Relaxed structures from a DFT study of these cases:
- Rh (Fm-3m)
- pseudomorphic Rh on Ir(110)

They can include metastable forms and reference structures, such as a clean host or a free molecule. Learned potentials proposed many of the starting structures, and made any amorphous part.

Whole layers (Ir11Rh, net moment 0.8 μB), relaxed in r2SCAN+rVV10 with the first 3 atoms held:
12
Lattice="2.7111 0 0 0 3.834 0 0 0 35.6" pbc="T T F"
Ir 0 0 2
Ir 1.355 1.917 3.355
Ir 0 0 4.711
Ir 1.355 1.917 6.072
Ir 0 0 7.402
Ir 1.355 1.917 8.759
Ir 0 0 10.133
Ir 1.355 1.917 11.49
Ir 0 0 12.819
Ir 1.355 1.917 14.198
Ir 0 0 15.541
Rh 1.355 1.917 16.78

Whole layers (Ir11Rh), relaxed in PBEsol with the first 3 atoms held:
12
Lattice="2.7085 0 0 0 3.8304 0 0 0 35.5665" pbc="T T F"
Ir 0 0 1.998
Ir 1.354 1.915 3.352
Ir 0 0 4.707
Ir 1.354 1.915 6.061
Ir 0 0 7.393
Ir 1.354 1.915 8.751
Ir 0 0 10.117
Ir 1.354 1.915 11.476
Ir 0 0 12.806
Ir 1.354 1.915 14.173
Ir 0 0 15.526
Rh 1.354 1.915 16.752

Whole layers (Ir11Rh), relaxed in rev-vdW-DF2 with the first 3 atoms held:
12
Lattice="2.7288 0 0 0 3.8591 0 0 0 35.8332" pbc="T T F"
Ir 0 0 2.013
Ir 1.364 1.93 3.377
Ir 0 0 4.742
Ir 1.364 1.93 6.109
Ir 0 0 7.449
Ir 1.364 1.93 8.817
Ir 0 0 10.194
Ir 1.364 1.93 11.562
Ir 0 0 12.901
Ir 1.364 1.93 14.281
Ir 0 0 15.642
Rh 1.364 1.93 16.885

Whole layers (Ir11Rh), relaxed in RPBE with the first 3 atoms held:
12
Lattice="2.7481 0 0 0 3.8864 0 0 0 36.0866" pbc="T T F"
Ir 0 0 2.027
Ir 1.374 1.943 3.401
Ir 0 0 4.775
Ir 1.374 1.943 6.154
Ir 2.748 0 7.501
Ir 1.373 1.943 8.879
Ir 2.747 0 10.267
Ir 1.373 1.943 11.644
Ir 2.748 0 12.989
Ir 1.374 1.943 14.385
Ir 0.001 0 15.747
Rh 1.375 1.943 17.009

Whole layers (Ir11Rh2), relaxed in PBEsol with the first 3 atoms held:
13
Lattice="2.7085 0 0 0 3.8304 0 0 0 35.5665" pbc="T T F"
Ir 0 0 1.998
Ir 1.354 1.915 3.352
Ir 0 0 4.707
Ir 1.355 1.915 6.062
Ir 0.001 0 7.383
Ir 1.355 1.915 8.761
Ir 0.002 0 10.101
Ir 1.356 1.915 11.465
Ir 0.002 0 12.835
Ir 1.356 1.915 14.156
Ir 0.001 0 15.519
Rh 1.356 1.915 16.863
Rh 0.002 0 18.08

Whole layers (Ir11Rh2), relaxed in rev-vdW-DF2 with the first 3 atoms held:
13
Lattice="2.7288 0 0 0 3.8591 0 0 0 35.8332" pbc="T T F"
Ir 0 0 2.013
Ir 1.364 1.93 3.377
Ir 0 0 4.742
Ir 1.364 1.93 6.11
Ir 0 0 7.439
Ir 1.364 1.93 8.829
Ir 2.728 0 10.178
Ir 1.364 1.93 11.553
Ir 2.728 0 12.934
Ir 1.363 1.93 14.263
Ir 2.727 0 15.639
Rh 1.363 1.93 16.993
Rh 2.728 0 18.225

Whole layers (Ir11Rh2), relaxed in RPBE with the first 3 atoms held:
13
Lattice="2.7481 0 0 0 3.8864 0 0 0 36.0866" pbc="T T F"
Ir 0 0 2.027
Ir 1.374 1.943 3.401
Ir 0 0 4.775
Ir 1.374 1.943 6.154
Ir 0 0 7.491
Ir 1.374 1.943 8.891
Ir 0 0 10.25
Ir 1.374 1.943 11.634
Ir 0 0 13.026
Ir 1.374 1.943 14.363
Ir 2.747 0 15.752
Rh 1.373 1.943 17.114
Rh 2.746 0 18.365

Whole layers (Ir11Rh2, net moment 0.7 μB), relaxed in r2SCAN+rVV10 with the first 3 atoms held:
13
Lattice="2.7111 0 0 0 3.834 0 0 0 35.6" pbc="T T F"
Ir 0 0 2
Ir 1.355 1.917 3.355
Ir 0 0 4.711
Ir 1.355 1.917 6.072
Ir 0 0 7.391
Ir 1.355 1.917 8.772
Ir 0 0 10.113
Ir 1.355 1.917 11.475
Ir 0 0 12.851
Ir 1.355 1.917 14.171
Ir 2.711 0 15.53
Rh 1.355 1.917 16.901
Rh 2.71 0 18.111

Whole layers (Ir11Rh2, net moment 0.8 μB), relaxed in r2SCAN+rVV10 with the first 3 atoms held:
13
Lattice="2.7111 0 0 0 3.834 0 0 0 35.6" pbc="T T F"
Ir 0 0 2
Ir 1.355 1.917 3.355
Ir 0 0 4.711
Ir 1.355 1.917 6.074
Ir 0 0 7.393
Ir 1.355 1.917 8.768
Ir 0 0 10.13
Ir 1.355 1.917 11.47
Ir 0 0 12.844
Ir 1.355 1.917 14.162
Ir 0 0 15.541
Rh 1.355 1.917 16.815
Rh 1.355 0 18.319

Whole layers (Ir11Rh2, net moment 1.6 μB), relaxed in r2SCAN+rVV10 with the first 3 atoms held:
13
Lattice="2.7111 0 0 0 3.834 0 0 0 35.6" pbc="T T F"
Ir 0 0 2
Ir 1.355 1.917 3.355
Ir 0 0 4.711
Ir 1.355 1.917 6.077
Ir 0 0 7.39
Ir 1.355 1.917 8.778
Ir 0 0 10.117
Ir 1.355 1.917 11.465
Ir 0 0 12.833
Ir 1.355 1.917 14.191
Ir 0 0 15.471
Rh 0 1.917 17.141
Rh 1.355 0 18.13

Whole layers (Ir11Rh2, net moment 1.8 μB), relaxed in r2SCAN+rVV10 with the first 3 atoms held:
13
Lattice="2.7111 0 0 0 3.834 0 0 0 35.6" pbc="T T F"
Ir 0 0 2
Ir 1.355 1.917 3.355
Ir 0 0 4.711
Ir 1.355 1.917 6.078
Ir 0 0 7.389
Ir 1.355 1.917 8.778
Ir 0 0 10.118
Ir 1.355 1.917 11.468
Ir 0 0 12.827
Ir 1.355 1.917 14.205
Ir 0 0 15.455
Rh 0 1.917 17.12
Rh 0 0 18.607

Whole layers (Ir11Rh3), relaxed in PBEsol with the first 3 atoms held:
14
Lattice="2.7085 0 0 0 3.8304 0 0 0 35.5665" pbc="T T F"
Ir 0 0 1.998
Ir 1.354 1.915 3.352
Ir 0 0 4.707
Ir 1.354 1.915 6.066
Ir 0 0 7.382
Ir 1.355 1.915 8.753
Ir 0.001 0 10.114
Ir 1.356 1.915 11.453
Ir 0.002 0 12.826
Ir 1.356 1.915 14.19
Ir 0.002 0 15.499
Rh 1.356 1.915 16.844
Rh 0.002 0 18.219
Rh 1.356 1.915 19.387

Whole layers (Ir11Rh3), relaxed in rev-vdW-DF2 with the first 3 atoms held:
14
Lattice="2.7288 0 0 0 3.8591 0 0 0 35.8332" pbc="T T F"
Ir 0 0 2.013
Ir 1.364 1.93 3.377
Ir 0 0 4.742
Ir 1.365 1.93 6.113
Ir 0.001 0 7.438
Ir 1.366 1.93 8.82
Ir 0.002 0 10.191
Ir 1.367 1.93 11.539
Ir 0.004 0 12.923
Ir 1.368 1.93 14.296
Ir 0.003 0 15.615
Rh 1.367 1.93 16.972
Rh 0.003 0 18.356
Rh 1.367 1.93 19.541

Whole layers (Ir11Rh3), relaxed in RPBE with the first 3 atoms held:
14
Lattice="2.7481 0 0 0 3.8864 0 0 0 36.0866" pbc="T T F"
Ir 0 0 2.027
Ir 1.374 1.943 3.401
Ir 0 0 4.775
Ir 1.374 1.943 6.158
Ir 0 0 7.489
Ir 1.375 1.943 8.883
Ir 0.001 0 10.264
Ir 1.376 1.943 11.62
Ir 0.002 0 13.015
Ir 1.376 1.943 14.399
Ir 0.001 0 15.722
Rh 1.374 1.943 17.098
Rh 2.747 0 18.498
Rh 1.372 1.943 19.699

Whole layers (Ir11Rh3, net moment 2.7 μB), relaxed in r2SCAN+rVV10 with the first 3 atoms held:
14
Lattice="2.7111 0 0 0 3.834 0 0 0 35.6" pbc="T T F"
Ir 0 0 2
Ir 1.355 1.917 3.355
Ir 0 0 4.711
Ir 1.355 1.917 6.077
Ir 0 0 7.397
Ir 1.355 1.917 8.765
Ir 0 0 10.137
Ir 1.355 1.917 11.47
Ir 0 0 12.836
Ir 1.355 1.917 14.186
Ir 0 0 15.536
Rh 1.355 1.917 16.8
Rh 1.355 0 18.44
Rh 1.355 1.917 19.904

Whole layers (Ir11Rh3, net moment 0.9 μB), relaxed in r2SCAN+rVV10 with the first 3 atoms held:
14
Lattice="2.7111 0 0 0 3.834 0 0 0 35.6" pbc="T T F"
Ir 0 0 2
Ir 1.355 1.917 3.355
Ir 0 0 4.711
Ir 1.355 1.917 6.076
Ir 2.71 0 7.39
Ir 1.354 1.917 8.764
Ir 2.71 0 10.128
Ir 1.354 1.917 11.465
Ir 2.709 0 12.839
Ir 1.353 1.917 14.207
Ir 2.708 0 15.515
Rh 1.352 1.917 16.862
Rh 2.707 0 18.252
Rh 1.351 1.917 19.43

Whole layers (Ir11Rh3, net moment 0.4 μB), relaxed in r2SCAN+rVV10 with the first 3 atoms held:
14
Lattice="2.7111 0 0 0 3.834 0 0 0 35.6" pbc="T T F"
Ir 0 0 2
Ir 1.355 1.917 3.355
Ir 0 0 4.711
Ir 1.355 1.917 6.077
Ir 0 0 7.392
Ir 1.355 1.917 8.776
Ir 0 0 10.119
Ir 1.355 1.917 11.47
Ir 0 0 12.825
Ir 1.355 1.917 14.2
Ir 0 0 15.458
Rh 0 1.917 17.101
Rh 1.355 0 18.238
Rh 1.355 1.917 19.693

Whole layers (Ir11Rh3), relaxed in r2SCAN+rVV10 with the first 3 atoms held:
14
Lattice="2.7111 0 0 0 3.834 0 0 0 35.6" pbc="T T F"
Ir 0 0 2
Ir 1.355 1.917 3.355
Ir 0 0 4.711
Ir 1.355 1.917 6.077
Ir 0 0 7.391
Ir 1.355 1.917 8.776
Ir 0 0 10.121
Ir 1.355 1.917 11.474
Ir 0 0 12.82
Ir 1.355 1.917 14.215
Ir 0 0 15.446
Rh 0 1.917 17.007
Rh 0 0 18.75
Rh 1.355 1.917 19.624

Whole layers (Ir11Rh3, net moment 3 μB), relaxed in r2SCAN+rVV10 with the first 3 atoms held:
14
Lattice="2.7111 0 0 0 3.834 0 0 0 35.6" pbc="T T F"
Ir 0 0 2
Ir 1.355 1.917 3.355
Ir 0 0 4.711
Ir 1.355 1.917 6.077
Ir 0 0 7.394
Ir 1.355 1.917 8.775
Ir 0 0 10.121
Ir 1.355 1.917 11.473
Ir 0 0 12.818
Ir 1.355 1.917 14.213
Ir 0 0 15.458
Rh 0 1.917 17.041
Rh 0 0 18.777
Rh 0 1.917 20.194

Whole layers (Ir11Rh, net moment 1.6 μB), relaxed in r2SCAN+rVV10 with the first 3 atoms held:
12
Lattice="2.7111 0 0 0 3.834 0 0 0 35.6" pbc="T T F"
Ir 0 0 2
Ir 1.355 1.917 3.355
Ir 0 0 4.711
Ir 1.355 1.917 6.069
Ir 0 0 7.408
Ir 1.355 1.917 8.757
Ir 0 0 10.124
Ir 1.355 1.917 11.496
Ir 0 0 12.823
Ir 1.355 1.917 14.169
Rh 0 0 15.598
Ir 1.355 1.917 16.75

Whole layers (Ir11Rh), relaxed in PBEsol with the first 3 atoms held:
12
Lattice="2.7085 0 0 0 3.8304 0 0 0 35.5665" pbc="T T F"
Ir 0 0 1.998
Ir 1.354 1.915 3.352
Ir 0 0 4.707
Ir 1.354 1.915 6.059
Ir 0 0 7.396
Ir 1.354 1.915 8.747
Ir 0 0 10.112
Ir 1.354 1.915 11.478
Ir 0 0 12.81
Ir 1.354 1.915 14.152
Rh 0 0 15.564
Ir 1.354 1.915 16.723

Whole layers (Ir11Rh), relaxed in rev-vdW-DF2 with the first 3 atoms held:
12
Lattice="2.7288 0 0 0 3.8591 0 0 0 35.8332" pbc="T T F"
Ir 0 0 2.013
Ir 1.364 1.93 3.377
Ir 0 0 4.742
Ir 1.364 1.93 6.106
Ir 0 0 7.452
Ir 1.364 1.93 8.814
Ir 0 0 10.189
Ir 1.364 1.93 11.567
Ir 0 0 12.907
Ir 1.364 1.93 14.261
Rh 0 0 15.683
Ir 1.364 1.93 16.855

Whole layers (Ir11Rh), relaxed in RPBE with the first 3 atoms held:
12
Lattice="2.7481 0 0 0 3.8864 0 0 0 36.0866" pbc="T T F"
Ir 0 0 2.027
Ir 1.374 1.943 3.401
Ir 0 0 4.775
Ir 1.374 1.943 6.151
Ir 0 0 7.505
Ir 1.374 1.943 8.874
Ir 0 0 10.26
Ir 1.374 1.943 11.648
Ir 0 0 12.995
Ir 1.374 1.943 14.36
Rh 0 0 15.802
Ir 1.374 1.943 16.975
